Relaxed structures from a DFT study of the reaction Si-N + H2O → Si-OH + H-N of one molecule with one Si-N bond in amorphous Hf2Si2O5N2

They can include metastable forms, forms that only their symmetry keeps from distorting, and reference structures, such as a clean host or a free molecule. Many lattices were held, and may come from another functional. Learned potentials proposed many of the starting structures, and made any amorphous part.

A cell of the film after the reaction (2 H, 20 Hf, 20 N, 51 O and 20 Si atoms), relaxed in r2SCAN+rVV10:
113
Lattice="11.4538 0.45 -0.1206 0.4542 11.0337 -0.2322 -0.1188 -0.2239 11.1051" pbc="T T T"
O 4.391 9.794 -0.181
O 10.022 10.684 -0.195
Hf 5.849 11.191 -0.22
O 0.963 2.642 -0.027
N 7.567 10.087 -0.002
Si 10.424 0.993 0.051
N 4.417 6.909 0.351
Si 7.577 4.847 0.471
O 9.254 7.231 0.451
Hf 2.978 8.268 0.811
O 11.687 8.982 0.834
Hf 2.293 0.971 0.928
O 9.678 2.187 0.881
Hf 10.886 4.183 0.854
Si 5.982 6.753 0.903
O 0.29 0.238 1.109
O 2.94 4.246 1.275
O 4.278 1.272 1.359
O 8.867 4.528 1.4
O 11.451 5.941 1.407
Si 7.42 9.405 1.532
N 6.31 5.195 1.551
O 6.657 7.977 1.715
Hf 10.561 7.666 1.901
N 2.757 10.247 1.857
O 6.3 10.514 2.011
O 6.734 2.608 2.178
O 8.852 9.289 2.283
Hf 0.751 9.92 2.53
O 1.856 2.237 2.627
O 1.799 7.46 2.591
Hf 8.691 2.356 2.69
Si 2.866 3.586 2.731
O 10.645 3.609 2.969
O 4.221 8.48 2.99
Hf 5.546 1.196 3.185
O 4.355 3.114 3.255
Si 3.584 10.002 3.308
Hf 6.092 4.298 3.351
O 10.998 9.123 3.429
N 10.49 0.872 3.54
O 7.695 0.824 3.668
O 5.081 5.947 3.881
O 10.788 6.563 3.876
N 2.185 4.525 3.991
Hf 9.425 10.329 4.037
N 8.102 3.856 4.116
Hf 0.3 1.906 4.161
Hf 1.42 6.503 4.213
N 4.094 0.157 4.303
Si 4.532 7.42 4.276
N 2.186 10.024 4.419
Hf 9.856 4.885 4.465
O 8.18 9.03 4.827
O 5.671 8.209 5.047
O 6.013 2.665 5.154
N 3.089 7.415 5.164
O 2.021 2.28 5.541
N 10.699 3.309 5.591
Si 2.476 3.918 5.553
Si 2.332 8.834 5.732
Si 6.983 8.67 5.821
O 0.842 8.056 5.934
Hf 2.979 0.43 5.962
O 10.348 10.254 5.972
Hf 7.97 3.069 6.199
O 3.952 3.917 6.226
O 8.8 5.313 6.15
O 1.658 5.062 6.393
Si 5.106 2.839 6.521
O 8.079 1.131 6.576
O 6.548 10.011 6.583
Si 10.974 8.906 6.713
O 7.394 7.405 6.759
O 9.982 7.638 6.778
O 4.473 1.387 6.953
N 2.952 9.83 6.969
Si 8.751 6.613 7.152
Si 10.866 3.503 7.284
N 6.318 3.106 7.681
O 11.201 5.014 7.735
Hf 9.615 0.514 7.93
N 9.305 3.127 7.905
Hf 6.341 0.483 7.987
Si 1.19 5.289 7.983
O 0.637 2.159 8.074
O 11.286 9.681 8.121
O 0.866 6.814 8.345
N 8.731 5.94 8.72
N 8.526 10.821 8.658
O 5.396 10.458 8.882
O 2.23 4.623 8.991
Hf 3.39 9.988 9.025
Si 8.923 4.245 9.17
O 7.53 8.286 9.227
Si 6.064 3.181 9.432
H 6.58 8.391 9.372
N 10.757 1.159 9.59
Si 0.77 1.557 9.627
O 9.687 8.351 9.683
N 2.235 0.712 9.889
O 5.857 1.594 9.851
O 4.831 4.101 9.916
H 6.464 5.88 9.873
Si 8.471 7.079 10.031
Hf 0.378 7.897 9.954
Si 8.719 9.749 9.97
N 7.553 3.702 10.112
O 2 9 10.135
O 10.173 4.334 10.172
Hf 3.191 5.051 10.726
N 7.008 6.209 10.678
O 1.77 6.589 10.881

A cell of the film with the gas or its products, at a minimum along the reaction's path (2 H, 20 Hf, 20 N, 51 O and 20 Si atoms), relaxed in r2SCAN+rVV10:
113
Lattice="11.4538 0.45 -0.1206 0.4542 11.0337 -0.2322 -0.1188 -0.2239 11.1051" pbc="T T T"
O 1.997 6.742 -0.152
O 10.415 7.327 -0.235
O 4.372 9.855 -0.179
Hf 5.377 0.21 -0.051
N 7.475 9.987 -0.136
Si 10.426 0.722 -0.013
N 7.771 6.537 -0.022
N 4.638 6.961 0.115
Si 7.693 4.845 0.456
Hf 3.114 8.33 0.67
Hf 2.321 0.851 0.822
O 9.525 1.806 0.815
Hf 10.897 3.839 0.802
Si 6.204 6.782 0.79
O 0.715 8.532 1.006
O 0.275 0.14 1.088
O 4.233 1.306 1.286
O 3.013 4.254 1.322
O 8.879 4.249 1.399
N 6.324 5.174 1.438
O 11.618 5.486 1.386
Si 7.354 9.43 1.461
Hf 11.282 7.369 1.832
O 6.565 8.044 1.757
N 2.797 10.183 1.844
O 6.262 10.589 1.871
O 6.697 2.528 2.122
O 8.773 9.457 2.183
O 1.81 2.169 2.558
Hf 8.651 2.256 2.648
Hf 0.783 9.916 2.581
Si 2.839 3.5 2.722
O 1.687 6.976 2.743
O 10.582 3.454 2.94
O 4.165 8.359 2.986
Hf 5.521 1.176 3.189
Hf 6.077 4.253 3.216
O 4.335 3.033 3.255
O 10.984 9.026 3.268
Si 3.597 9.91 3.29
N 10.488 0.801 3.577
O 7.655 0.781 3.698
O 10.881 6.421 3.814
O 5.046 5.848 3.851
Hf 9.403 10.22 3.945
N 8.052 3.794 4.058
N 2.156 4.338 4.062
N 4.575 11.071 4.06
Hf 0.293 1.847 4.157
Si 4.534 7.32 4.269
Hf 9.803 4.81 4.394
N 2.181 9.919 4.378
Hf 1.438 6.257 4.522
O 8.214 8.897 4.808
O 5.709 8.069 5.045
O 5.994 2.595 5.127
N 3.113 7.338 5.196
O 1.994 2.141 5.586
N 10.673 3.289 5.554
Si 2.466 3.755 5.611
Si 2.323 8.758 5.701
Si 7.002 8.614 5.81
Hf 3.008 0.339 5.948
O 0.846 7.971 5.98
O 10.351 10.158 5.97
Hf 7.949 2.999 6.131
O 8.722 5.266 6.081
O 3.936 3.835 6.266
O 8.063 1.062 6.523
Si 5.115 2.78 6.503
O 1.664 4.939 6.455
O 6.56 9.98 6.522
O 10.007 7.48 6.67
Si 10.932 8.799 6.711
O 4.475 1.33 6.93
O 7.398 7.437 6.894
N 2.938 9.773 6.902
Si 8.739 6.538 7.128
Si 10.86 3.381 7.253
N 6.337 3.047 7.644
O 11.236 4.846 7.791
Hf 6.326 0.477 7.935
Hf 9.586 0.466 7.873
N 9.299 2.995 7.866
O 0.59 1.952 7.992
Si 1.194 5.16 8.079
H 5.258 7.574 8.119
O 11.127 9.464 8.186
O 0.825 6.676 8.422
N 8.818 5.803 8.656
O 4.469 7.7 8.674
N 8.498 10.891 8.677
O 5.422 10.474 8.827
Hf 3.51 9.777 8.901
Si 8.921 4.119 9.127
O 2.245 4.508 9.07
O 8.754 8.273 9.267
Si 6.074 3.179 9.397
Si 0.793 1.35 9.546
N 10.756 0.985 9.555
H 4.651 7.297 9.589
N 2.243 0.519 9.799
O 5.881 1.592 9.815
O 4.812 4.041 9.85
Si 8.632 9.758 9.912
Si 8.865 6.838 10.036
Hf 0.379 7.818 10.003
O 2.093 8.832 10.014
N 7.531 3.73 10.073
O 10.128 4.181 10.188
Hf 3.286 5.019 10.749
O 10.085 10.026 10.704
O 0.877 2.241 10.981

A cell of the film with the gas or its products, at a minimum along the reaction's path (2 H, 20 Hf, 20 N, 51 O and 20 Si atoms), relaxed in r2SCAN+rVV10:
113
Lattice="11.4538 0.45 -0.1206 0.4542 11.0337 -0.2322 -0.1188 -0.2239 11.1051" pbc="T T T"
O 4.343 10.045 -0.209
N 7.459 10.115 -0.166
Si 10.403 0.771 -0.005
N 7.818 6.654 0.045
N 4.659 7.053 0.14
Si 7.675 4.992 0.543
Hf 3.159 8.382 0.604
Hf 2.323 0.909 0.824
O 9.503 1.849 0.831
Hf 10.868 3.878 0.82
Si 6.2 6.93 0.822
O 0.722 8.593 0.985
O 0.27 0.205 1.076
O 4.2 1.376 1.333
O 2.948 4.459 1.325
O 8.807 4.231 1.376
O 11.503 5.56 1.379
Si 7.363 9.569 1.436
N 6.315 5.324 1.49
Hf 11.26 7.459 1.83
O 6.576 8.191 1.769
N 2.795 10.233 1.834
O 6.272 10.717 1.844
O 6.656 2.604 2.112
O 8.789 9.58 2.146
O 1.76 2.27 2.491
Hf 0.786 9.973 2.571
Hf 8.602 2.317 2.652
Si 2.791 3.619 2.665
O 1.639 7.011 2.754
O 10.516 3.535 2.937
O 4.147 8.381 2.99
Hf 5.453 1.261 3.189
O 4.276 3.13 3.231
Hf 6.031 4.315 3.219
O 10.967 9.094 3.252
Si 3.587 9.932 3.277
N 10.505 0.867 3.585
O 7.64 0.855 3.701
O 10.83 6.489 3.825
O 5.044 5.894 3.911
Hf 9.389 10.297 3.939
N 2.077 4.375 4.046
N 4.553 11.106 4.044
Hf 0.269 1.944 4.131
N 7.995 3.861 4.073
Si 4.515 7.368 4.292
Hf 9.751 4.888 4.405
N 2.179 9.923 4.375
Hf 1.39 6.299 4.525
O 8.173 8.987 4.781
O 5.932 2.595 5.088
O 5.672 8.155 5.054
N 3.093 7.346 5.214
N 10.648 3.387 5.546
O 1.951 2.163 5.558
Si 2.41 3.779 5.579
Si 2.32 8.774 5.709
Si 6.97 8.712 5.807
Hf 2.959 0.349 5.915
O 0.834 8.006 5.97
O 10.351 10.195 5.952
Hf 7.872 3.064 6.13
O 8.676 5.334 6.097
O 3.889 3.866 6.216
O 1.603 4.94 6.447
O 8.096 1.141 6.494
Si 5.038 2.777 6.455
O 6.545 10.084 6.508
O 10.006 7.528 6.666
Si 10.932 8.846 6.707
O 4.391 1.35 6.912
O 7.393 7.531 6.871
N 2.946 9.781 6.914
Si 8.712 6.63 7.115
Si 10.805 3.45 7.241
N 6.229 3.033 7.625
Hf 9.611 0.501 7.844
Hf 6.359 0.588 7.924
N 9.231 3.093 7.857
O 11.223 4.867 7.875
O 0.503 1.97 7.954
Si 1.199 5.176 8.08
H 5.154 5.425 8.146
O 11.149 9.509 8.176
O 0.843 6.702 8.382
N 8.526 10.905 8.603
N 8.79 5.903 8.656
O 5.41 10.626 8.831
Hf 3.475 10.012 8.921
O 2.288 4.543 9.039
O 5.103 4.997 9.011
Si 8.893 4.228 9.08
O 8.715 8.343 9.27
Si 5.759 3.285 9.405
Si 0.717 1.448 9.538
N 10.712 1.049 9.561
H 6.942 4.996 9.617
N 2.191 0.663 9.772
O 6.152 1.648 9.782
O 2.15 8.88 9.935
Si 8.623 9.836 9.888
N 7.304 4.087 9.974
Si 8.881 6.933 10.047
Hf 0.453 7.821 9.987
O 9.981 4.199 10.234
O 4.525 3.31 10.473
Hf 3.44 5.045 10.661
O 10.057 10.09 10.706
O 10.327 7.171 10.827
O 1.917 6.582 10.901
Hf 5.296 0.178 11.042
O 0.82 2.346 10.95

A cell of the film after the reaction (2 H, 20 Hf, 20 N, 51 O and 20 Si atoms), relaxed in r2SCAN+rVV10:
113
Lattice="11.4538 0.45 -0.1206 0.4542 11.0337 -0.2322 -0.1188 -0.2239 11.1051" pbc="T T T"
O 4.296 10.013 -0.218
N 7.415 10.068 -0.179
Si 10.35 0.784 -0.012
N 7.725 6.586 -0.036
N 4.611 7.064 0.154
Si 7.656 4.96 0.536
Hf 3.1 8.369 0.611
Hf 2.291 0.918 0.817
O 9.427 1.88 0.794
Hf 10.871 3.907 0.824
Si 6.158 6.889 0.802
O 0.664 8.6 0.969
O 0.209 0.234 1.083
O 4.182 1.366 1.31
O 2.968 4.443 1.3
O 8.831 4.321 1.433
O 11.55 5.566 1.383
Si 7.327 9.535 1.429
N 6.265 5.271 1.454
Hf 11.227 7.457 1.82
O 6.584 8.131 1.76
N 2.744 10.243 1.823
O 6.232 10.68 1.84
O 6.656 2.598 2.106
O 8.754 9.574 2.138
O 1.749 2.278 2.485
Si 2.789 3.62 2.65
Hf 0.738 9.977 2.557
Hf 8.597 2.305 2.673
O 1.618 7.05 2.731
O 10.523 3.519 2.932
O 4.124 8.407 2.974
Hf 5.445 1.247 3.168
O 4.273 3.121 3.219
Hf 6.015 4.311 3.224
O 10.932 9.091 3.247
Si 3.547 9.952 3.264
N 10.451 0.871 3.577
O 7.6 0.842 3.7
O 10.812 6.487 3.804
O 5.032 5.914 3.88
Hf 9.351 10.281 3.936
N 2.088 4.396 4.023
Hf 0.257 1.924 4.135
N 7.988 3.843 4.072
N 4.067 0.088 4.261
Si 4.491 7.384 4.272
Hf 9.742 4.877 4.384
N 2.137 9.953 4.364
Hf 1.376 6.311 4.5
O 8.145 8.959 4.772
O 5.636 8.172 5.049
O 5.918 2.642 5.109
N 3.061 7.371 5.185
O 1.944 2.179 5.544
N 10.652 3.391 5.539
Si 2.401 3.798 5.561
Si 2.281 8.793 5.69
Si 6.942 8.703 5.803
Hf 2.953 0.367 5.916
O 10.304 10.179 5.949
O 0.799 8.011 5.957
Hf 7.853 3.079 6.143
O 8.663 5.322 6.079
O 3.864 3.888 6.226
O 1.572 4.962 6.409
O 8.062 1.152 6.503
Si 5.025 2.819 6.481
O 6.538 10.081 6.506
O 9.97 7.512 6.681
Si 10.898 8.834 6.707
O 4.387 1.373 6.907
O 7.355 7.511 6.862
N 2.912 9.794 6.898
Si 8.672 6.607 7.105
Si 10.805 3.45 7.237
N 6.221 3.061 7.652
Hf 9.572 0.491 7.839
Hf 6.311 0.588 7.929
O 0.494 1.956 7.946
N 9.234 3.094 7.858
O 11.239 4.859 7.881
Si 1.2 5.202 8.049
O 11.109 9.51 8.172
O 0.799 6.716 8.356
N 8.698 5.859 8.646
N 8.487 10.9 8.606
O 5.359 10.593 8.808
H 5.925 5.731 8.863
Hf 3.421 9.986 8.914
O 2.344 4.624 8.975
Si 8.886 4.21 9.099
O 5.35 5.047 9.235
O 8.69 8.32 9.256
Si 5.781 3.329 9.42
Si 0.685 1.438 9.533
N 10.668 1.058 9.556
N 2.147 0.637 9.774
O 6.097 1.611 9.794
O 2.094 8.865 9.931
Si 8.585 9.816 9.88
Si 8.822 6.902 10.03
Hf 0.408 7.8 9.982
N 7.463 3.694 10.151
O 10.007 4.251 10.231
O 4.393 3.255 10.28
H 7.763 2.756 10.47
Hf 3.454 5.043 10.645
O 10.008 10.099 10.707
O 10.258 7.148 10.834
O 0.8 2.346 10.939
O 1.87 6.565 10.895
Hf 5.249 0.131 11.021

A cell of the film with the gas or its products, at a minimum along the reaction's path (2 H, 20 Hf, 20 N, 51 O and 20 Si atoms), relaxed in r2SCAN+rVV10:
113
Lattice="10.8604 -0.0117 -0.0561 -0.0153 11.3344 -0.1012 -0.0542 -0.1021 10.9051" pbc="T T T"
Hf 5.683 3.02 0.015
Hf 2.618 6.963 -0.047
Si 5.918 10.678 0.087
O 3.53 3.237 0.196
N 9.377 4.792 0.158
O 7.453 9.963 0.26
O 7.563 7.002 0.495
Hf 9.442 11.01 0.468
O 1.001 5.874 0.664
Hf 10.5 3.22 0.915
Si 0.048 7.195 0.987
H 2.541 0.07 1.059
Hf 5.583 6.031 1.067
Si 8.595 5.819 1.206
O 3.263 0.644 1.353
O 7.258 2.724 1.4
O 1.241 8.244 1.436
O 9.979 1.288 1.483
H 4.767 9.547 1.592
N 5.437 10.32 1.742
O 1.357 2.569 1.851
N 5.141 4.181 1.905
O 3.606 6.49 1.863
N 9.704 6.843 2.072
O 9.174 9.815 2.083
Hf 3.388 2.853 2.215
O 7.471 5.188 2.228
Hf 7.228 9.205 2.245
O 4.949 1.61 2.543
Si 6.639 3.707 2.516
Si 4.266 0.067 2.681
O 10.123 3.776 2.798
O 6.171 7.493 2.794
O 3.219 10.078 2.793
O 0.598 10.7 3.117
Hf 0.637 1.344 3.342
Hf 1.728 8.967 3.278
O 2.825 4.402 3.391
Si 3.159 5.954 3.376
Si 9.786 7.186 3.748
O 7.295 10.387 3.79
O 2.637 1.393 3.887
O 1.933 6.92 3.856
O 8.261 7.94 3.998
O 6.604 3.507 4.123
Hf 9.522 10.216 4.107
Si 10.273 4.203 4.347
Si 6.791 7.218 4.311
N 10.745 8.468 4.33
O 4.701 0.082 4.43
O 4.368 6.339 4.449
N 9.889 0.903 4.486
N 10.221 5.851 4.674
O 0.755 3.28 4.866
O 7.256 5.83 4.916
O 3.354 8.742 5.095
Si 3.506 0.984 5.315
N 9.003 3.515 5.257
Si 7.449 4.263 5.304
O 5.923 8.107 5.387
O 7.377 1.389 5.542
Si 8.943 1.817 5.495
Si 4.365 7.513 5.601
Hf 6.402 11.056 5.669
O 2.421 11.184 5.81
O 3.285 2.656 5.876
Hf 0.821 6.909 5.885
O 8.477 10.193 5.918
Si 1.854 3.551 6.101
N 2.045 5.234 6.272
Si 2.744 9.662 6.407
O 4.791 1 6.559
N 1.43 8.674 6.817
N 6.913 4.049 6.877
O 9.562 1.454 7.07
N 4.023 6.969 7.155
Hf 5.23 2.883 7.308
N 4.074 9.819 7.426
N 1.254 2.893 7.566
Si 3.049 5.67 7.598
Hf 8.883 10.713 7.741
O -0.031 6.669 7.786
N 6.869 0.022 7.904
O 3.959 4.313 7.87
Si 10.595 2.405 7.998
O 0.164 10.609 8.111
O 9.588 3.685 8.308
Si 7.891 4.038 8.29
O 9.147 8.915 8.513
O 6.519 8.051 8.612
Hf 0.439 8.51 8.629
O 8.264 5.598 8.714
Hf 4.334 0.044 8.835
Hf 4.6 8.268 8.801
O 4.359 2.185 8.956
N 7.038 2.748 9.054
N 2.241 5.552 9.173
O 2.388 0.441 9.347
Si 7.156 1.051 9.251
Hf 2.572 3.41 9.341
Si 0.832 0.131 9.435
O -0.043 1.51 9.409
Hf 10.695 5.351 9.504
Hf 8.109 7.408 9.46
O 2.227 8.343 9.601
O 8.61 0.414 9.776
N 4.718 9.882 10.035
O 0.772 3.632 10.261
N 10.241 7.352 10.271
O 5.929 4.807 10.399
N 6.001 0.795 10.471
O 4.524 7.049 10.53
O 0.305 10.565 10.613

A cell of the film after the reaction (2 H, 20 Hf, 20 N, 51 O and 20 Si atoms), relaxed in r2SCAN+rVV10:
113
Lattice="10.8604 -0.0117 -0.0561 -0.0153 11.3344 -0.1012 -0.0542 -0.1021 10.9051" pbc="T T T"
Hf 5.67 3.048 -0.019
Hf 2.614 6.976 -0.024
Si 5.925 10.719 0.096
O 3.527 3.251 0.189
N 9.367 4.786 0.152
O 7.428 9.91 0.216
O 7.564 7.005 0.514
Hf 9.427 10.995 0.451
O 1.001 5.871 0.668
Hf 10.488 3.212 0.902
H 2.641 0.068 0.998
Si 0.047 7.191 0.995
Hf 5.584 6.049 1.072
Si 8.592 5.809 1.209
O 3.293 0.674 1.377
O 7.186 2.671 1.422
O 1.244 8.237 1.442
O 9.951 1.279 1.461
O 1.343 2.561 1.84
N 5.752 10.789 1.831
N 5.12 4.208 1.892
O 3.613 6.512 1.882
N 9.705 6.83 2.075
O 9.142 9.82 2.085
H 6.385 0.244 2.202
Hf 3.36 2.899 2.22
O 7.465 5.163 2.22
Hf 7.208 9.213 2.238
Si 6.599 3.701 2.518
Si 4.27 0.082 2.699
O 4.864 1.699 2.692
O 3.352 10.003 2.695
O 10.126 3.776 2.787
O 6.181 7.51 2.812
O 0.64 10.686 3.09
Hf 0.638 1.329 3.33
Hf 1.793 8.987 3.255
O 2.816 4.434 3.412
Si 3.177 5.981 3.399
Si 9.806 7.183 3.746
O 2.596 1.378 3.922
O 1.964 6.958 3.88
O 7.306 10.322 3.852
O 8.288 7.936 4.011
O 6.575 3.517 4.126
Hf 9.531 10.188 4.117
Si 10.276 4.205 4.336
Si 6.813 7.235 4.329
N 10.776 8.466 4.308
O 4.676 0.055 4.453
N 9.896 0.884 4.473
O 4.383 6.357 4.477
N 10.238 5.85 4.674
O 0.756 3.293 4.869
O 7.269 5.833 4.905
O 3.393 8.78 5.131
N 8.996 3.51 5.228
Si 3.501 0.989 5.33
Si 7.446 4.265 5.291
O 5.949 8.111 5.42
O 7.385 1.372 5.499
Si 8.947 1.812 5.47
Si 4.386 7.53 5.631
Hf 6.404 11.053 5.684
O 2.422 11.195 5.847
O 3.289 2.674 5.881
Hf 0.828 6.925 5.885
O 8.531 10.175 5.933
Si 1.855 3.572 6.1
N 2.056 5.256 6.279
Si 2.75 9.678 6.443
O 4.799 1.016 6.557
N 1.438 8.679 6.829
N 6.91 4.058 6.865
O 9.563 1.473 7.051
N 4.031 7 7.19
Hf 5.214 2.903 7.29
N 4.051 9.856 7.502
N 1.25 2.91 7.564
Si 3.05 5.697 7.613
Hf 8.912 10.731 7.739
O -0.034 6.685 7.789
N 6.908 0.038 7.872
O 3.96 4.338 7.88
Si 10.585 2.43 7.984
O 0.194 10.627 8.109
O 9.583 3.717 8.288
Si 7.886 4.069 8.281
O 9.158 8.944 8.548
Hf 0.444 8.519 8.639
O 8.243 5.631 8.713
O 6.506 8.11 8.656
Hf 4.297 0.072 8.917
O 4.35 2.21 8.948
Hf 4.584 8.304 8.853
N 7.044 2.772 9.047
Si 7.16 1.074 9.214
N 2.227 5.567 9.18
O 10.782 1.515 9.34
Hf 2.56 3.428 9.337
Si 0.816 0.16 9.444
O 2.366 0.51 9.411
Hf 10.695 5.366 9.502
Hf 8.1 7.441 9.48
O 2.227 8.351 9.617
O 8.594 0.423 9.784
N 4.649 9.9 10.163
O 0.763 3.636 10.256
N 10.24 7.356 10.281
N 5.98 0.807 10.398
O 5.953 4.825 10.402
O 4.514 7.02 10.521
O 0.294 10.572 10.608
